Relaxed point defects in BiVO4 (I41/amd)

Each is one defect in a periodic cell, named by the atoms that it adds and removes. Nearby atoms may have rearranged, and its site needn't be the most stable one. Unless it was free, the lattice is the bulk crystal's, which may come from another functional.

One interstitial He atom (Bi8HeO32V8), relaxed in r2SCAN with the lattice free:
49
Lattice="0.011 -7.3189 6.4373 -0.011 -7.3189 -6.4373 7.3199 0 -6.4248" pbc="T T T"
O 7.281 -6.785 -11.574
V 7.295 -5.483 -10.451
O 5.999 -9.083 -9.973
O 5.982 -5.507 -9.334
V 7.308 -9.102 -8.846
O 3.654 -7.769 -8.335
O 7.297 -10.422 -7.764
O 7.023 -3.075 -7.751
O 7.29 -7.777 -7.75
Bi 7.317 -12.791 -7.215
V 3.74 -9.095 -7.24
Bi 7.246 -5.522 -7.233
O 2.331 -5.458 -6.698
O 4.986 -5.507 -6.712
O 2.374 -9.217 -6.215
O 5.017 -9.012 -6.097
V 3.657 -5.462 -5.619
Bi 7.273 -1.798 -5.644
O 7.286 -11.457 -5.085
O 7.289 -4.129 -5.08
O 3.694 -11.457 -4.552
O 3.69 -4.129 -4.557
O 3.647 -6.775 -4.51
Bi 3.656 -9.133 -4.042
V 7.323 -5.462 -4.018
Bi 3.707 -1.798 -3.993
O 1.318 -9.104 -3.484
O 5.962 -9.012 -3.541
O 1.306 -5.53 -2.983
O 5.993 -5.507 -2.925
Bi 3.663 -12.791 -2.422
V 7.24 -9.095 -2.397
Bi 3.734 -5.522 -2.404
O 3.683 -10.422 -1.873
O 3.69 -7.777 -1.888
O 3.957 -3.075 -1.886
He 1.83 -3.651 -1.606
O 7.326 -7.769 -1.303
V 3.672 -9.102 -0.791
O 4.998 -5.507 -0.304
O 2.354 -5.53 -0.23
O 2.342 -9.104 0.272
O 4.981 -9.083 0.335
Bi 0.004 -9.133 0.83
V 3.685 -5.483 0.814
O 0.013 -6.775 1.298
O 3.699 -6.785 1.937
O 1.286 -9.217 3.003
O 1.329 -5.458 3.486
